Relaxed point defects in Cu7RhAl6 (R-3m)

Each is one defect in a periodic cell, named by the atoms that it adds and removes. Nearby atoms may have rearranged, and its site needn't be the most stable one. Unless it was free, the lattice is the bulk crystal's, which may come from another functional.

One Cu vacancy (Al42Cu48Rh7), relaxed in r2SCAN:
97
Lattice="10.3803 -3.5958 0 -8.3042 -7.1917 0 6.2282 5.9931 -11.9368" pbc="T T T"
Cu -2.073 -1.2 -11.888
Cu 2.085 -1.204 -11.932
Cu 4.134 2.389 -11.918
Cu 12.458 2.408 -11.931
Cu 0.008 -2.395 -11.05
Cu 8.307 -2.373 -11.07
Cu 6.241 1.216 -11.061
Cu 10.377 1.192 -11.075
Cu 14.528 1.202 -11.103
Cu 4.163 -2.398 -11.041
Cu 2.068 1.191 -11.039
Al 2.079 -3.597 -10.314
Al 6.244 -3.602 -10.307
Al -0.009 -0.004 -10.288
Al 4.157 0.004 -10.318
Al 8.303 0.007 -10.299
Al 12.463 0.007 -10.328
Al 6.213 3.611 -10.304
Cu 6.225 -1.195 -9.45
Cu 10.388 -1.188 -9.468
Cu 8.296 2.405 -9.466
Cu 4.149 -4.79 -9.447
Cu 8.307 -4.797 -9.376
Cu 2.089 -1.203 -9.436
Cu 4.132 2.384 -9.429
Al 6.225 -5.993 -8.551
Al 0.006 -2.402 -8.532
Al 4.169 -2.402 -8.523
Al 8.312 -2.391 -8.541
Al 2.058 1.186 -8.518
Al 6.229 1.211 -8.531
Al 10.378 1.201 -8.544
Cu -2.084 -3.571 -7.681
Cu 2.077 -3.594 -7.704
Cu 6.259 -3.605 -7.685
Cu -0.022 -0.023 -7.669
Cu 4.154 0.002 -7.716
Cu 8.306 -0.005 -7.693
Cu 12.463 0.002 -7.713
Al -0.004 -4.797 -6.84
Al 4.151 -4.791 -6.838
Al 2.096 -1.204 -6.824
Al 6.223 -1.181 -6.829
Al 10.387 -1.199 -6.84
Al 4.136 2.381 -6.824
Al 8.304 -4.796 -6.693
Rh 2.075 -5.994 -5.971
Rh 6.194 -6.018 -5.989
Rh 0.037 -2.417 -5.98
Rh 4.19 -2.409 -5.954
Rh 8.303 -2.354 -5.983
Rh 6.221 1.235 -5.957
Rh 2.045 1.174 -5.944
Al 4.138 -7.208 -5.105
Al 2.1 -3.598 -5.103
Al 6.3 -3.638 -5.08
Al -2.077 -3.516 -5.076
Al -0.072 -0.04 -5.069
Al 4.153 0 -5.097
Al 8.295 0.023 -5.096
Cu -4.141 -4.774 -4.218
Cu 0 -4.755 -4.234
Cu 4.179 -4.813 -4.236
Cu 2.048 -1.195 -4.223
Cu 6.238 -1.226 -4.222
Cu 10.35 -1.212 -4.234
Al -2.066 -6.008 -3.402
Al 2.073 -5.993 -3.401
Al 6.328 -5.936 -3.442
Al 8.303 -2.511 -3.433
Al 4.132 -2.4 -3.401
Al -0.102 -2.337 -3.431
Al 2.078 1.212 -3.39
Cu 0.02 -7.258 -2.514
Cu 4.203 -7.14 -2.528
Cu -2.08 -3.612 -2.485
Cu 2.009 -3.581 -2.523
Cu 6.215 -3.588 -2.494
Cu 0.008 0.004 -2.469
Cu 4.153 -0.002 -2.482
Al 8.298 -4.794 -1.681
Al 2.111 -8.376 -1.632
Al -4.178 -4.795 -1.611
Al -0.003 -4.825 -1.629
Al 4.122 -4.777 -1.639
Al 2.081 -1.224 -1.616
Al 6.243 -1.188 -1.612
Cu -6.243 -6.035 -0.861
Cu -2.098 -5.972 -0.886
Cu 2.075 -5.996 -0.857
Cu 6.221 -5.974 -0.901
Cu -0.028 -2.406 -0.883
Cu 4.179 -2.398 -0.881
Cu 8.328 -2.405 -0.887
Cu -0.015 -7.181 -0.017
Cu 4.163 -7.205 -0.032
Cu 2.081 -3.583 -0.028
